Relaxed structures from a DFT study of the fcc Ir(111) / 6 atomic planes of rock-salt TiN(001) / fcc Ir(111) junction

They can include metastable forms and reference structures, such as a clean host or a free molecule. Learned potentials proposed many of the starting structures, and made any amorphous part.

The stack (Ir160N66Ti66), relaxed in r2SCAN under constraints:
292
Lattice="9.6897 0 0 2.9572 10.4357 0 0 0 47" pbc="T T F"
Ir 4.089 0.236 6.5
Ir 6.696 0.888 6.5
Ir 9.303 1.54 6.5
Ir 2.221 2.192 6.5
Ir 4.828 2.844 6.5
Ir 7.435 3.497 6.5
Ir 10.043 4.149 6.5
Ir 2.96 4.801 6.5
Ir 5.568 5.453 6.5
Ir 8.175 6.106 6.5
Ir 10.782 6.758 6.5
Ir 3.7 7.41 6.5
Ir 6.307 8.062 6.5
Ir 8.914 8.715 6.5
Ir 11.521 9.367 6.5
Ir 4.439 10.019 6.5
Ir 8.19 0.449 8.727
Ir 1.107 1.102 8.727
Ir 3.715 1.754 8.727
Ir 6.322 2.406 8.727
Ir 8.929 3.058 8.727
Ir 1.847 3.71 8.727
Ir 4.454 4.363 8.727
Ir 7.061 5.015 8.727
Ir 9.669 5.667 8.727
Ir 2.586 6.319 8.727
Ir 5.193 6.972 8.727
Ir 7.801 7.624 8.727
Ir 10.408 8.276 8.727
Ir 3.325 8.928 8.727
Ir 5.933 9.581 8.727
Ir 8.54 10.233 8.727
Ir 9.681 0.016 10.92
Ir 2.604 0.677 10.911
Ir 5.215 1.33 10.906
Ir 7.821 1.986 10.913
Ir 10.423 2.637 10.934
Ir 3.341 3.282 10.941
Ir 6.69 6.522 10.942
Ir 9.291 7.174 10.938
Ir 11.894 7.824 10.921
Ir 4.818 8.474 10.913
Ir 7.428 9.123 10.92
Ir 10.031 9.788 10.923
Ir 5.952 3.927 10.966
Ir 8.56 4.577 10.985
Ir 11.159 5.229 10.986
Ir 4.075 5.876 10.952
Ir 4.113 0.226 13.073
Ir 6.714 0.884 13.096
Ir 9.31 1.536 13.115
Ir 2.22 2.182 13.133
Ir 3.689 7.405 13.129
Ir 6.308 8.041 13.14
Ir 11.532 9.348 13.116
Ir 4.458 10.007 13.082
Ir 4.844 2.812 13.183
Ir 2.97 4.778 13.197
Ir 5.585 5.438 13.163
Ir 8.181 6.114 13.21
Ir 10.766 6.769 13.197
Ir 8.924 8.697 13.158
Ir 7.453 3.449 13.258
Ir 10.062 4.112 13.299
Ir 8.21 0.445 15.273
Ir 1.118 1.081 15.298
Ir 3.709 1.736 15.343
Ir 3.357 8.928 15.327
Ir 5.937 9.602 15.276
Ir 8.54 10.248 15.257
Ir 4.442 4.387 15.396
Ir 7.037 5.033 15.385
Ir 9.671 5.732 15.402
Ir 2.617 6.384 15.372
Ir 5.203 6.978 15.393
Ir 6.302 2.368 15.639
Ir 8.939 3.08 15.702
Ir 1.871 3.747 15.669
Ir 7.772 7.631 15.654
Ir 10.407 8.335 15.654
Ti 5.164 9.158 17.626
Ti 8.251 0.704 17.699
Ti 1.501 1.635 17.696
Ti 4.374 2.656 17.664
Ti 3.371 5.426 17.677
Ti 6.31 6.336 17.711
Ti 2.425 8.159 17.701
Ti 8.024 10.115 17.665
N 6.232 1.68 17.783
N 9.146 2.588 17.833
N 2.361 3.537 17.842
Ti 7.224 3.626 17.751
Ti 10.113 4.506 17.759
Ti 9.257 7.197 17.768
N 7.273 8.209 17.831
N 10.213 9.113 17.802
N 3.302 0.647 17.988
N 5.302 4.501 18.025
N 4.333 7.288 18.024
N 3.364 10.161 18.004
N 8.22 5.414 18.086
N 11.136 6.322 18.081
N 8.169 0.659 19.907
N 1.404 1.622 19.938
Ti 6.238 1.612 19.912
N 4.314 2.57 19.913
N 7.227 3.507 19.939
Ti 10.162 9.2 19.889
N 8.235 10.146 19.89
Ti 3.328 0.668 19.958
Ti 9.163 2.564 19.96
Ti 2.387 3.514 19.973
N 10.145 4.445 19.959
Ti 5.276 4.467 19.986
N 3.366 5.403 19.979
Ti 8.201 5.416 20.019
N 6.277 6.37 19.977
Ti 11.148 6.351 20.013
Ti 4.365 7.302 19.98
N 9.19 7.316 19.966
N 2.406 8.254 19.964
Ti 7.25 8.256 19.957
N 5.319 9.192 19.952
Ti 3.385 10.141 19.954
N 6.247 1.607 22.016
N 9.159 2.555 22.03
N 2.386 3.507 22.037
N 10.16 9.203 22.034
N 3.34 0.659 22.063
Ti 8.171 0.651 22.079
Ti 1.404 1.599 22.094
Ti 4.319 2.553 22.082
Ti 7.22 3.506 22.086
N 5.296 4.461 22.075
Ti 10.138 4.458 22.097
Ti 3.372 5.415 22.134
N 8.209 5.413 22.095
Ti 6.28 6.367 22.134
N 11.12 6.359 22.1
N 4.341 7.309 22.091
Ti 9.192 7.318 22.121
Ti 2.405 8.262 22.118
N 7.254 8.259 22.055
Ti 5.318 9.202 22.111
N 3.381 10.151 22.073
Ti 8.231 10.151 22.078
Ti 3.341 0.659 24.146
Ti 6.241 1.602 24.127
Ti 9.153 2.552 24.124
Ti 2.379 3.505 24.125
N 7.227 3.505 24.148
N 8.179 0.66 24.198
N 1.403 1.609 24.194
N 4.315 2.558 24.157
Ti 5.298 4.458 24.151
N 10.142 4.456 24.168
N 3.362 5.409 24.217
Ti 8.218 5.414 24.16
N 6.276 6.362 24.225
Ti 11.12 6.363 24.167
Ti 4.338 7.317 24.179
N 9.187 7.311 24.235
N 2.403 8.258 24.195
Ti 7.261 8.265 24.176
N 5.32 9.204 24.191
Ti 10.157 9.203 24.18
Ti 3.381 10.149 24.16
N 8.23 10.151 24.215
Ti 4.287 2.561 26.25
Ti 7.228 3.504 26.216
N 3.331 0.671 26.314
Ti 8.179 0.664 26.291
Ti 1.39 1.622 26.276
N 6.244 1.602 26.283
N 9.159 2.546 26.278
N 2.383 3.508 26.29
N 5.295 4.469 26.289
Ti 10.163 4.452 26.253
Ti 3.365 5.396 26.279
N 8.211 5.414 26.299
N 11.125 6.348 26.331
Ti 6.278 6.359 26.291
N 4.341 7.293 26.331
Ti 9.199 7.304 26.341
Ti 2.412 8.248 26.293
Ti 5.311 9.221 26.291
N 3.381 10.166 26.32
Ti 8.225 10.153 26.345
N 7.264 8.257 26.351
N 10.152 9.205 26.353
N 4.316 2.588 28.187
N 7.227 3.503 28.153
N 10.136 4.421 28.19
N 2.415 8.263 28.267
N 5.319 9.199 28.259
N 8.151 0.702 28.412
N 1.365 1.646 28.376
N 3.41 5.372 28.41
N 6.31 6.318 28.42
Ti 6.206 1.715 28.49
Ti 9.096 2.605 28.496
Ti 5.355 4.408 28.469
Ti 8.247 5.303 28.467
N 9.222 7.226 28.465
Ti 4.215 7.278 28.549
Ti 7.111 8.232 28.545
N 8.188 10.229 28.451
Ti 3.369 0.756 28.567
Ti 2.369 3.498 28.58
Ti 11.085 6.258 28.568
Ti 10.309 9.24 28.552
Ti 3.515 10.188 28.574
Ir 6.63 5.799 30.532
Ir 5.168 0.532 30.62
Ir 7.803 1.238 30.564
Ir 0.727 1.897 30.647
Ir 4.003 5.146 30.595
Ir 9.273 6.502 30.577
Ir 5.895 3.197 30.833
Ir 8.53 3.889 30.832
Ir 3.291 2.528 30.863
Ir 1.451 4.53 30.865
Ir 2.191 7.114 30.914
Ir 4.778 7.779 30.944
Ir 5.516 10.34 30.901
Ir 7.387 8.419 30.968
Ir 10.004 9.055 30.97
Ir 2.917 9.698 30.953
Ir 6.304 1.617 32.975
Ir 8.916 2.276 32.959
Ir 4.43 3.614 33.032
Ir 7.023 4.271 33.014
Ir 9.613 4.924 33.04
Ir 5.155 6.197 33.03
Ir 1.071 0.341 33.114
Ir 3.699 0.971 33.066
Ir 1.825 2.943 33.061
Ir 2.543 5.567 33.077
Ir 7.774 6.854 33.055
Ir 10.381 7.51 33.112
Ir 8.512 9.481 33.143
Ir 11.11 10.131 33.128
Ir 3.309 8.169 33.152
Ir 5.912 8.825 33.156
Ir 7.41 2.737 35.243
Ir 6.667 0.147 35.32
Ir 9.273 0.795 35.302
Ir 2.194 1.443 35.293
Ir 4.806 2.093 35.262
Ir 10.008 3.392 35.257
Ir 2.927 4.042 35.271
Ir 5.538 4.689 35.274
Ir 8.138 5.337 35.284
Ir 10.746 5.985 35.301
Ir 3.669 6.631 35.305
Ir 6.277 7.281 35.301
Ir 8.882 7.946 35.302
Ir 11.488 8.61 35.313
Ir 4.411 9.269 35.324
Ir 7.021 9.924 35.329
Ir 5.171 0.567 37.501
Ir 7.779 1.219 37.501
Ir 0.696 1.871 37.501
Ir 3.304 2.524 37.501
Ir 5.911 3.176 37.501
Ir 8.518 3.828 37.501
Ir 1.436 4.48 37.501
Ir 4.043 5.132 37.501
Ir 6.65 5.785 37.501
Ir 9.257 6.437 37.501
Ir 2.175 7.089 37.501
Ir 4.782 7.741 37.501
Ir 7.389 8.394 37.501
Ir 9.997 9.046 37.501
Ir 2.914 9.698 37.501
Ir 5.521 10.35 37.501
Ir 1.07 0.353 39.729
Ir 3.678 1.005 39.729
Ir 6.285 1.658 39.729
Ir 8.892 2.31 39.729
Ir 1.81 2.962 39.729
Ir 4.417 3.614 39.729
Ir 7.024 4.266 39.729
Ir 9.632 4.919 39.729
Ir 2.549 5.571 39.729
Ir 5.156 6.223 39.729
Ir 7.764 6.875 39.729
Ir 10.371 7.528 39.729
Ir 3.288 8.18 39.729
Ir 5.896 8.832 39.729
Ir 8.503 9.484 39.729
Ir 11.11 10.137 39.729

The stack (Ir160N66Ti66), relaxed in r2SCAN under constraints:
292
Lattice="9.6897 0 0 2.9572 10.4357 0 0 0 47" pbc="T T F"
Ir 4.089 0.236 6.5
Ir 6.696 0.888 6.5
Ir 9.303 1.54 6.5
Ir 2.221 2.192 6.5
Ir 4.828 2.844 6.5
Ir 7.435 3.497 6.5
Ir 10.043 4.149 6.5
Ir 2.96 4.801 6.5
Ir 5.568 5.453 6.5
Ir 8.175 6.106 6.5
Ir 10.782 6.758 6.5
Ir 3.7 7.41 6.5
Ir 6.307 8.062 6.5
Ir 8.914 8.715 6.5
Ir 11.521 9.367 6.5
Ir 4.439 10.019 6.5
Ir 8.19 0.449 8.727
Ir 1.107 1.102 8.727
Ir 3.715 1.754 8.727
Ir 6.322 2.406 8.727
Ir 8.929 3.058 8.727
Ir 1.847 3.71 8.727
Ir 4.454 4.363 8.727
Ir 7.061 5.015 8.727
Ir 9.669 5.667 8.727
Ir 2.586 6.319 8.727
Ir 5.193 6.972 8.727
Ir 7.801 7.624 8.727
Ir 10.408 8.276 8.727
Ir 3.325 8.928 8.727
Ir 5.933 9.581 8.727
Ir 8.54 10.233 8.727
Ir 2.597 0.654 10.9
Ir 5.205 1.312 10.9
Ir 7.816 1.968 10.904
Ir 10.426 2.63 10.918
Ir 3.345 3.291 10.926
Ir 5.954 3.946 10.929
Ir 8.562 4.597 10.936
Ir 11.166 5.248 10.942
Ir 7.424 9.125 10.945
Ir 10.03 9.777 10.922
Ir 12.639 10.434 10.907
Ir 4.08 5.894 10.951
Ir 6.687 6.541 10.966
Ir 9.29 7.178 10.969
Ir 11.9 7.825 10.965
Ir 4.822 8.473 10.962
Ir 4.084 0.227 13.106
Ir 6.692 0.881 13.097
Ir 9.304 1.521 13.094
Ir 2.233 2.177 13.093
Ir 4.85 2.837 13.097
Ir 7.465 3.486 13.104
Ir 10.063 4.141 13.148
Ir 11.529 9.348 13.122
Ir 4.443 10.004 13.115
Ir 2.964 4.799 13.172
Ir 5.568 5.453 13.189
Ir 8.179 6.097 13.236
Ir 8.918 8.703 13.162
Ir 10.781 6.719 13.282
Ir 3.707 7.374 13.279
Ir 6.323 8.04 13.273
Ir 8.181 0.425 15.324
Ir 1.1 1.086 15.318
Ir 3.719 1.774 15.318
Ir 6.323 2.443 15.317
Ir 8.915 3.034 15.318
Ir 1.841 3.665 15.346
Ir 8.548 10.289 15.324
Ir 4.455 4.339 15.36
Ir 7.058 5.008 15.383
Ir 10.39 8.323 15.367
Ir 3.309 8.989 15.355
Ir 5.929 9.66 15.351
Ir 9.627 5.632 15.683
Ir 2.558 6.34 15.736
Ir 5.198 7.007 15.744
Ir 7.817 7.709 15.687
Ti 9.309 0.491 17.636
Ti 2.416 1.442 17.607
Ti 5.216 2.389 17.635
Ti 8.081 3.287 17.68
Ti 7.263 6.136 17.738
Ti 10.237 7.177 17.742
Ti 9.405 10.028 17.675
Ti 1.398 4.229 17.751
Ti 4.358 5.187 17.77
N 9.236 5.242 17.846
Ti 3.442 8.124 17.766
Ti 6.399 9.087 17.759
N 2.455 6.187 17.877
N 5.345 7.114 17.88
N 8.253 8.067 17.852
N 4.345 0.491 18.075
N 7.261 1.436 18.062
N 10.18 2.383 18.069
N 3.36 3.317 18.08
N 6.242 4.248 18.057
N 11.246 9.062 18.065
N 4.433 9.992 18.084
N 7.289 6.177 19.945
N 10.199 7.136 19.943
Ti 4.378 0.5 20
N 9.207 0.498 20.049
Ti 7.263 1.439 20.013
N 5.322 2.378 20.048
Ti 10.152 2.375 19.998
Ti 3.371 3.312 20.015
N 8.232 3.335 19.989
N 1.45 4.285 19.983
Ti 6.292 4.261 20.011
N 4.361 5.231 19.983
Ti 9.208 5.227 19.984
Ti 2.437 6.184 19.994
Ti 5.361 7.128 19.992
N 3.435 8.081 19.985
Ti 8.279 8.087 19.983
N 6.347 9.028 19.989
Ti 11.193 9.052 20.009
Ti 4.426 10 20.013
N 9.253 9.976 20.008
N 2.42 1.438 20.063
N 10.174 2.386 22.143
N 3.395 3.331 22.143
Ti 1.46 4.276 22.134
N 6.305 4.28 22.122
Ti 4.375 5.225 22.126
N 9.218 5.234 22.063
N 2.44 6.182 22.065
Ti 7.287 6.177 22.116
N 5.356 7.13 22.067
Ti 10.197 7.14 22.11
Ti 3.421 8.088 22.131
N 8.268 8.081 22.072
Ti 6.338 9.036 22.145
N 11.179 9.034 22.13
N 4.403 9.979 22.145
N 4.357 0.49 22.154
Ti 9.207 0.494 22.199
Ti 2.421 1.436 22.203
N 7.264 1.437 22.153
Ti 5.321 2.381 22.2
Ti 8.236 3.331 22.157
Ti 9.252 9.982 22.185
Ti 7.265 1.445 24.247
Ti 10.177 2.397 24.235
Ti 3.402 3.345 24.228
N 8.247 3.341 24.239
N 1.467 4.289 24.22
Ti 6.316 4.29 24.203
N 4.377 5.235 24.22
Ti 9.231 5.24 24.162
Ti 2.442 6.184 24.16
N 7.287 6.184 24.21
Ti 5.345 7.127 24.164
N 10.195 7.131 24.209
N 3.417 8.077 24.218
Ti 8.257 8.074 24.179
N 6.331 9.023 24.233
Ti 11.172 9.021 24.219
Ti 4.399 9.969 24.232
Ti 4.356 0.482 24.253
N 9.197 0.49 24.295
N 2.423 1.438 24.298
N 5.335 2.387 24.301
N 9.242 9.975 24.289
Ti 1.491 4.31 26.347
N 9.229 5.244 26.314
N 2.44 6.184 26.299
Ti 7.29 6.186 26.349
N 5.345 7.124 26.313
N 4.355 0.484 26.418
Ti 9.193 0.491 26.368
Ti 2.427 1.434 26.372
N 7.266 1.443 26.418
Ti 5.344 2.393 26.382
N 10.191 2.389 26.379
N 3.412 3.336 26.379
Ti 8.26 3.36 26.352
N 6.319 4.286 26.371
Ti 4.4 5.248 26.366
Ti 10.175 7.123 26.363
Ti 3.393 8.058 26.35
N 8.257 8.08 26.356
Ti 6.316 9.006 26.354
N 11.162 9.028 26.375
N 4.386 9.974 26.378
Ti 9.231 9.969 26.374
N 8.313 3.37 28.301
N 1.501 4.3 28.28
N 4.364 5.237 28.29
N 7.281 6.185 28.3
N 10.199 7.129 28.291
N 3.385 8.062 28.282
N 6.267 8.991 28.302
N 9.211 0.495 28.485
N 2.412 1.423 28.484
N 5.318 2.376 28.516
N 9.257 9.986 28.511
Ti 4.337 0.447 28.623
Ti 7.308 1.489 28.624
Ti 10.195 2.434 28.596
Ti 3.454 3.392 28.604
Ti 11.1 8.972 28.614
Ti 4.379 9.932 28.596
Ti 6.467 4.335 28.677
Ti 9.334 5.231 28.72
Ti 5.242 7.129 28.734
Ti 8.101 8.03 28.696
Ti 2.445 6.183 28.756
Ir 9.319 0.677 30.625
Ir 2.269 1.345 30.621
Ir 4.889 2.044 30.669
Ir 9.657 10.405 30.691
Ir 7.461 2.66 30.993
Ir 10.072 3.324 31.008
Ir 3.002 3.997 31.013
Ir 5.622 4.628 31.033
Ir 8.213 5.198 31.036
Ir 10.821 5.856 31.043
Ir 3.751 6.543 31.046
Ir 6.356 7.215 31.048
Ir 11.562 8.438 31.018
Ir 4.486 9.109 31.004
Ir 7.088 9.778 30.983
Ir 8.947 7.809 31.051
Ir 5.252 0.432 33.132
Ir 7.854 1.053 33.078
Ir 0.78 1.708 33.084
Ir 3.395 2.374 33.088
Ir 5.99 3.038 33.197
Ir 8.602 3.683 33.24
Ir 1.516 4.339 33.248
Ir 10.095 8.911 33.22
Ir 2.995 9.569 33.195
Ir 5.598 10.223 33.178
Ir 4.116 4.998 33.256
Ir 6.722 5.653 33.265
Ir 9.334 6.292 33.269
Ir 2.263 6.947 33.271
Ir 4.88 7.608 33.268
Ir 7.496 8.257 33.262
Ir 1.154 0.231 35.415
Ir 3.76 0.877 35.399
Ir 6.363 1.515 35.395
Ir 8.973 2.161 35.398
Ir 1.894 2.81 35.403
Ir 4.498 3.462 35.418
Ir 7.103 4.113 35.441
Ir 10.456 7.401 35.447
Ir 3.375 8.062 35.439
Ir 5.984 8.718 35.436
Ir 8.592 9.369 35.431
Ir 11.196 10.02 35.423
Ir 9.712 4.77 35.457
Ir 2.628 5.425 35.464
Ir 5.235 6.083 35.464
Ir 7.846 6.738 35.461
Ir 6.741 0.004 37.638
Ir 9.349 0.656 37.638
Ir 2.266 1.308 37.638
Ir 4.873 1.961 37.638
Ir 7.481 2.613 37.638
Ir 10.088 3.265 37.638
Ir 3.005 3.917 37.638
Ir 5.613 4.57 37.638
Ir 8.22 5.222 37.638
Ir 10.827 5.874 37.638
Ir 3.745 6.526 37.638
Ir 6.352 7.179 37.638
Ir 8.959 7.831 37.638
Ir 11.567 8.483 37.638
Ir 4.484 9.135 37.638
Ir 7.091 9.787 37.638
Ir 5.248 0.442 39.865
Ir 7.855 1.095 39.865
Ir 0.772 1.747 39.865
Ir 3.38 2.399 39.865
Ir 5.987 3.051 39.865
Ir 8.594 3.704 39.865
Ir 1.512 4.356 39.865
Ir 4.119 5.008 39.865
Ir 6.726 5.66 39.865
Ir 9.333 6.313 39.865
Ir 2.251 6.965 39.865
Ir 4.858 7.617 39.865
Ir 7.466 8.269 39.865
Ir 10.073 8.921 39.865
Ir 2.99 9.574 39.865
Ir 5.598 10.226 39.865

The stack (Ir160N66Ti66), relaxed in r2SCAN under constraints:
292
Lattice="9.6897 0 0 2.9572 10.4357 0 0 0 47" pbc="T T F"
Ir 4.089 0.236 6.5
Ir 6.696 0.888 6.5
Ir 9.303 1.54 6.5
Ir 2.221 2.192 6.5
Ir 4.828 2.844 6.5
Ir 7.435 3.497 6.5
Ir 10.043 4.149 6.5
Ir 2.96 4.801 6.5
Ir 5.568 5.453 6.5
Ir 8.175 6.106 6.5
Ir 10.782 6.758 6.5
Ir 3.7 7.41 6.5
Ir 6.307 8.062 6.5
Ir 8.914 8.715 6.5
Ir 11.521 9.367 6.5
Ir 4.439 10.019 6.5
Ir 8.19 0.449 8.727
Ir 1.107 1.102 8.727
Ir 3.715 1.754 8.727
Ir 6.322 2.406 8.727
Ir 8.929 3.058 8.727
Ir 1.847 3.71 8.727
Ir 4.454 4.363 8.727
Ir 7.061 5.015 8.727
Ir 9.669 5.667 8.727
Ir 2.586 6.319 8.727
Ir 5.193 6.972 8.727
Ir 7.801 7.624 8.727
Ir 10.408 8.276 8.727
Ir 3.325 8.928 8.727
Ir 5.933 9.581 8.727
Ir 8.54 10.233 8.727
Ir 9.68 0.002 10.9
Ir 2.598 0.659 10.9
Ir 5.209 1.315 10.904
Ir 7.818 1.978 10.918
Ir 10.427 2.638 10.926
Ir 3.347 3.294 10.929
Ir 5.954 3.945 10.935
Ir 8.558 4.596 10.942
Ir 4.817 8.473 10.946
Ir 7.422 9.125 10.922
Ir 10.032 9.782 10.907
Ir 11.163 5.242 10.95
Ir 4.08 5.889 10.965
Ir 6.683 6.526 10.969
Ir 9.293 7.173 10.965
Ir 11.904 7.821 10.962
Ir 4.085 0.229 13.098
Ir 6.697 0.869 13.094
Ir 9.315 1.524 13.093
Ir 2.243 2.185 13.096
Ir 4.858 2.834 13.102
Ir 7.456 3.489 13.146
Ir 8.922 8.695 13.123
Ir 11.525 9.351 13.116
Ir 4.434 10.01 13.107
Ir 10.046 4.146 13.17
Ir 2.961 4.8 13.187
Ir 5.572 5.444 13.235
Ir 6.31 8.05 13.164
Ir 8.174 6.066 13.283
Ir 10.789 6.721 13.279
Ir 3.716 7.387 13.274
Ir 8.183 0.433 15.319
Ir 1.112 1.121 15.318
Ir 3.717 1.791 15.315
Ir 6.308 2.383 15.315
Ir 8.924 3.014 15.344
Ir 5.941 9.638 15.326
Ir 8.532 10.209 15.326
Ir 1.848 3.686 15.359
Ir 4.45 4.355 15.382
Ir 7.782 7.671 15.369
Ir 10.391 8.336 15.355
Ir 3.322 9.009 15.352
Ir 7.019 4.98 15.68
Ir 9.639 5.688 15.736
Ir 2.589 6.356 15.744
Ir 5.209 7.057 15.69
Ti 9.5 0.773 17.608
Ti 2.608 1.72 17.632
Ti 9.658 10.258 17.641
Ti 5.469 2.62 17.678
Ti 4.657 5.471 17.738
Ti 7.631 6.513 17.743
Ti 6.793 9.361 17.678
Ti 8.474 3.562 17.751
Ti 1.749 4.521 17.77
N 6.626 4.577 17.846
Ti 10.521 7.459 17.766
Ti 3.785 8.419 17.76
N 9.536 5.522 17.877
N 2.736 6.449 17.881
N 5.643 7.401 17.852
N 4.649 0.771 18.062
N 7.571 1.717 18.068
N 0.752 2.651 18.08
N 3.633 3.582 18.057
N 8.637 8.396 18.065
N 11.515 9.325 18.084
N 4.692 10.261 18.076
N 4.68 5.511 19.946
N 7.59 6.47 19.943
Ti 4.653 0.774 20.014
N 2.713 1.712 20.049
Ti 7.544 1.709 19.998
Ti 0.762 2.645 20.013
N 5.623 2.669 19.99
Ti 3.682 3.595 20.011
N 8.531 3.619 19.982
N 1.752 4.564 19.983
Ti 6.598 4.562 19.985
Ti 9.518 5.518 19.994
Ti 2.752 6.462 19.992
Ti 5.669 7.421 19.983
N 10.515 7.414 19.986
N 3.738 8.361 19.99
Ti 8.583 8.386 20.011
N 6.643 9.309 20.008
Ti 11.507 9.334 20.015
Ti 4.726 10.27 20.001
N 9.555 10.267 20.048
N 9.501 0.772 20.063
N 7.565 1.72 22.143
N 0.786 2.665 22.144
N 3.696 3.614 22.123
Ti 8.541 3.61 22.134
Ti 1.765 4.559 22.127
N 6.609 4.567 22.064
Ti 4.678 5.511 22.117
N 9.521 5.516 22.065
N 2.746 6.464 22.068
Ti 7.588 6.473 22.11
N 5.659 7.415 22.072
Ti 10.501 7.422 22.132
Ti 3.728 8.37 22.146
N 8.57 8.367 22.13
N 11.483 9.313 22.145
N 4.655 0.771 22.153
Ti 9.502 0.771 22.203
Ti 2.712 1.715 22.2
Ti 5.627 2.665 22.158
Ti 6.643 9.316 22.185
N 4.704 10.259 22.155
Ti 9.555 10.263 22.199
Ti 4.656 0.779 24.248
Ti 7.568 1.731 24.235
Ti 0.793 2.679 24.229
N 5.638 2.675 24.24
Ti 3.707 3.623 24.204
N 8.548 3.623 24.22
N 1.768 4.568 24.221
Ti 6.621 4.574 24.162
N 4.678 5.517 24.211
Ti 9.522 5.517 24.16
Ti 2.736 6.461 24.165
N 7.585 6.465 24.21
Ti 5.647 7.408 24.18
N 10.497 7.411 24.218
N 3.721 8.356 24.234
Ti 8.562 8.354 24.219
Ti 11.48 9.303 24.233
N 9.503 0.772 24.299
N 2.725 1.721 24.301
N 6.632 9.309 24.29
Ti 4.703 10.252 24.254
N 9.545 10.26 24.296
Ti 8.571 3.644 26.349
N 6.62 4.577 26.315
Ti 4.68 5.519 26.35
N 9.521 5.518 26.3
N 2.735 6.457 26.315
Ti 10.473 7.392 26.35
N 4.656 0.776 26.419
Ti 9.507 0.768 26.373
Ti 2.735 1.727 26.383
N 7.582 1.722 26.38
N 0.803 2.669 26.38
Ti 5.651 2.694 26.353
N 3.71 3.619 26.372
Ti 1.791 4.582 26.366
Ti 7.566 6.456 26.364
N 5.647 7.414 26.357
Ti 3.707 8.34 26.354
N 8.553 8.362 26.375
Ti 6.622 9.303 26.375
N 11.466 9.308 26.379
N 4.703 10.253 26.42
Ti 9.541 10.261 26.369
N 5.704 2.704 28.301
N 8.58 3.634 28.281
N 1.754 4.571 28.292
N 4.674 5.518 28.302
N 7.59 6.463 28.292
N 10.465 7.396 28.283
N 3.657 8.325 28.304
N 9.492 0.756 28.485
N 2.708 1.709 28.517
N 6.648 9.32 28.512
N 9.558 10.264 28.485
Ti 4.697 0.821 28.624
Ti 7.586 1.767 28.597
Ti 0.849 2.728 28.605
Ti 8.495 8.307 28.614
Ti 11.461 9.265 28.596
Ti 4.683 10.215 28.623
Ti 3.86 3.67 28.679
Ti 6.723 4.566 28.723
Ti 2.632 6.464 28.732
Ti 5.493 7.364 28.694
Ti 9.523 5.518 28.756
Ir 6.707 0.001 30.626
Ir 9.347 0.669 30.622
Ir 2.277 1.368 30.672
Ir 7.044 9.729 30.689
Ir 4.85 1.984 30.995
Ir 7.46 2.648 31.01
Ir 10.079 3.321 31.014
Ir 3.01 3.951 31.036
Ir 5.6 4.522 31.039
Ir 8.208 5.181 31.045
Ir 10.828 5.868 31.047
Ir 3.743 6.539 31.049
Ir 8.949 7.762 31.018
Ir 11.563 8.433 31.005
Ir 4.476 9.103 30.983
Ir 6.334 7.132 31.05
Ir 5.242 0.377 33.08
Ir 7.857 1.033 33.085
Ir 0.783 1.699 33.091
Ir 5.597 10.192 33.131
Ir 3.378 2.362 33.2
Ir 5.99 3.007 33.241
Ir 8.594 3.663 33.249
Ir 7.482 8.236 33.219
Ir 10.072 8.893 33.195
Ir 2.986 9.548 33.178
Ir 1.503 4.322 33.257
Ir 4.11 4.977 33.266
Ir 6.722 5.616 33.27
Ir 9.34 6.272 33.271
Ir 2.268 6.932 33.269
Ir 4.883 7.582 33.262
Ir 1.148 0.202 35.4
Ir 3.75 0.839 35.396
Ir 6.361 1.485 35.399
Ir 8.972 2.134 35.404
Ir 1.885 2.786 35.419
Ir 4.49 3.437 35.443
Ir 7.843 6.726 35.447
Ir 10.452 7.387 35.44
Ir 3.371 8.042 35.436
Ir 5.98 8.693 35.431
Ir 8.584 9.344 35.424
Ir 11.188 9.991 35.415
Ir 7.099 4.094 35.458
Ir 9.705 4.75 35.465
Ir 2.623 5.407 35.465
Ir 5.234 6.063 35.461
Ir 9.343 0.633 37.639
Ir 2.261 1.285 37.639
Ir 4.868 1.937 37.639
Ir 7.475 2.589 37.639
Ir 10.083 3.242 37.639
Ir 3 3.894 37.639
Ir 5.607 4.546 37.639
Ir 8.215 5.198 37.639
Ir 10.822 5.851 37.639
Ir 3.739 6.503 37.639
Ir 6.347 7.155 37.639
Ir 8.954 7.807 37.639
Ir 11.561 8.46 37.639
Ir 4.479 9.112 37.639
Ir 7.086 9.764 37.639
Ir 9.693 10.416 37.639
Ir 5.242 0.419 39.866
Ir 7.85 1.071 39.866
Ir 0.767 1.723 39.866
Ir 3.374 2.376 39.866
Ir 5.982 3.028 39.866
Ir 8.589 3.68 39.866
Ir 1.506 4.332 39.866
Ir 4.114 4.985 39.866
Ir 6.721 5.637 39.866
Ir 9.328 6.289 39.866
Ir 2.246 6.941 39.866
Ir 4.853 7.594 39.866
Ir 7.46 8.246 39.866
Ir 10.067 8.898 39.866
Ir 2.985 9.55 39.866
Ir 5.592 10.202 39.866
